Relaxed structures from a DFT study of one Sb atom on free-standing monolayer h-BN with a four-atom hole (one B and its three neighbours)

They can include metastable forms and reference structures, such as a clean host or a free molecule. Learned potentials proposed many of the starting structures, and made any amorphous part.

A slab (B35N33Sb, net moment 1 μB), relaxed in r2SCAN+rVV10:
69
Lattice="14.9964 0 0 -7.4982 12.9873 0 0 0 14" pbc="T T F"
N 4.993 1.427 5.906
N 7.497 1.441 5.883
N 10.001 1.427 5.904
B 6.244 2.165 5.904
B 8.75 2.165 5.903
N 6.248 3.615 5.943
N 8.746 3.615 5.942
N -1.248 12.252 5.921
N 1.245 12.251 5.92
B -2.499 12.974 5.925
B -0.001 12.979 5.902
B 2.497 12.974 5.924
B 3.723 2.102 6.008
B 11.271 2.102 6.006
B 4.993 4.326 6.016
B 10.001 4.326 6.015
B 7.497 4.351 5.96
N 7.497 5.81 6.009
B 6.258 6.551 6.041
B 8.736 6.551 6.041
N -2.486 10.079 6.016
N -0.001 10.077 6.01
N 2.483 10.079 6.015
B -3.72 10.806 6.013
B -1.243 10.807 5.98
B 1.24 10.807 5.979
B 3.717 10.806 6.011
N -3.742 12.241 5.967
N 3.739 12.241 5.966
N 2.466 1.319 6.142
N 12.528 1.319 6.141
N 3.742 3.568 6.069
N 11.252 3.568 6.068
N 5.01 5.789 6.051
N 9.984 5.789 6.05
B 3.754 6.496 6.094
B 11.24 6.496 6.094
N -3.763 7.947 6.085
N -1.25 7.903 6.115
N 1.247 7.903 6.115
N 3.76 7.947 6.085
N 6.272 8.028 6.068
N 8.722 8.028 6.069
B -2.496 8.636 6.074
B -0.001 8.63 6.084
B 2.494 8.636 6.073
B -5.01 8.707 6.075
B 5.008 8.707 6.075
B 7.497 8.84 6.077
N -5.004 10.156 6.07
N 5.001 10.157 6.069
N 7.497 10.4 6.099
B -6.145 11.072 6.099
B 6.142 11.072 6.098
B -5.06 12.811 6.088
B 5.057 12.811 6.086
B 2.501 4.297 6.196
B 12.493 4.297 6.195
N -2.509 5.749 6.152
N 2.506 5.749 6.153
B -1.25 6.455 6.181
B 1.247 6.455 6.181
N -0.001 5.717 6.254
N -1.273 3.552 6.411
N 1.271 3.552 6.412
B -0.001 4.266 6.395
B 1.372 2.114 6.649
B 13.622 2.114 6.648
Sb -0.002 1.139 8.117

A slab (B35N33Sb, net moment 1 μB), relaxed in r2SCAN+rVV10:
69
Lattice="14.9964 0 0 -7.4982 12.9873 0 0 0 14" pbc="T T F"
N 3.719 3.618 5.901
N 6.241 3.612 5.947
B 2.475 4.344 5.912
B 4.984 4.333 5.9
N 2.475 5.789 5.899
N 4.983 5.78 5.873
N 7.49 5.775 5.947
B 3.728 6.505 5.883
B 6.237 6.503 5.9
N 3.722 7.949 5.899
N 6.224 7.956 5.901
B 4.973 8.671 5.912
B 3.669 2.182 6.011
B 6.229 2.17 6.023
B 8.789 2.153 6.05
N 1.218 3.634 5.956
N 8.767 3.596 6.019
B 7.503 4.325 5.967
B 10.028 4.298 6.049
B -0.013 4.371 6
N -0.026 5.804 5.996
B 1.226 6.516 5.956
B 8.733 6.507 6.022
N 1.214 7.956 5.984
B 2.467 8.667 5.956
B 7.443 8.718 6.011
N 2.458 10.107 5.997
N 4.96 10.114 5.957
B 3.705 10.812 6.001
B 7.489 0.011 6.098
N 12.742 1.301 6.103
N 10.075 1.426 6.076
N 2.362 1.485 6.148
N 4.948 1.466 6.076
N 7.505 1.453 6.059
B -0.995 2.138 6.1
B 11.391 2.081 6.084
B 1.053 2.208 6.087
N 11.3 3.548 6.075
N -1.217 3.584 6.066
B -2.476 4.303 6.075
N -2.51 5.763 6.082
N 9.992 5.761 6.058
B -1.281 6.516 6.061
B 11.232 6.495 6.097
N -1.292 7.962 6.102
N 8.702 7.968 6.075
B -0.039 8.68 6.066
N -0.044 10.124 6.103
N 7.393 10.198 6.148
B 1.214 10.837 6.063
B 6.112 10.97 6.088
N 3.785 12.249 6.067
N 1.251 12.279 6.083
B 5.148 12.779 6.101
B 2.533 12.979 6.076
B 4.959 0.026 6.203
N -3.788 7.949 6.155
B -2.547 8.686 6.177
B 9.954 8.679 6.202
B -1.298 10.848 6.178
N -1.28 12.292 6.156
N -2.562 10.136 6.253
N -5.072 10.116 6.419
B -3.817 10.861 6.4
N -3.799 12.32 6.42
B 2.505 0.141 6.657
B 8.628 10.747 6.657
Sb -6.525 12.422 8.127

A slab (B35N33Sb, net moment 1 μB), relaxed in r2SCAN+rVV10:
69
Lattice="14.9964 0 0 -7.4982 12.9873 0 0 0 14" pbc="T T F"
Sb 6.515 12.411 5.873
B 12.476 0.132 7.333
B 6.353 10.738 7.346
N 5.056 10.108 7.581
B 3.801 10.853 7.594
N 3.783 12.312 7.569
N 2.545 10.128 7.739
B 10.021 0.018 7.782
N 12.617 1.477 7.84
N 3.771 7.941 7.845
B 2.53 8.678 7.818
B 5.025 8.671 7.801
B 1.281 10.84 7.811
N 1.263 12.284 7.829
B 7.49 0.003 7.888
N 2.237 1.292 7.892
N 4.904 1.418 7.916
N 7.475 1.445 7.927
N 10.032 1.458 7.908
B 0.978 2.13 7.893
B 3.588 2.073 7.911
B 6.191 2.144 7.941
B -1.07 2.2 7.902
N 3.679 3.54 7.921
N 1.2 3.576 7.927
B 2.459 4.295 7.92
B 4.952 4.29 7.949
N 2.494 5.755 7.915
N 4.987 5.752 7.944
B 1.264 6.508 7.933
B 3.747 6.487 7.903
N 1.275 7.954 7.893
N 6.277 7.96 7.932
B 0.022 8.672 7.929
N 0.027 10.116 7.889
N 7.587 10.19 7.86
B -1.232 10.829 7.931
B -6.129 10.962 7.918
N -3.802 12.24 7.931
N -1.268 12.271 7.907
B -5.166 12.771 7.899
B -2.55 12.97 7.917
B 8.75 2.162 7.964
B 11.31 2.174 7.975
N -1.236 3.626 8.033
N 6.213 3.588 7.977
N 8.738 3.604 8.044
B 7.476 4.317 8.03
B -0.004 4.363 7.991
N 0.009 5.795 7.996
B -1.243 6.508 8.039
B 6.246 6.498 7.983
N -1.231 7.948 8.012
B -2.484 8.659 8.045
B 7.536 8.71 7.998
N -2.475 10.099 8.003
B -3.722 10.804 8.001
N 11.26 3.61 8.088
B -2.492 4.336 8.079
B 9.996 4.325 8.093
N -2.492 5.781 8.096
N 7.489 5.767 8.057
N 9.996 5.772 8.127
B -3.745 6.497 8.117
B 8.743 6.495 8.104
N -3.738 7.94 8.106
N 8.756 7.948 8.108
B -4.99 8.663 8.096
N -4.977 10.106 8.05
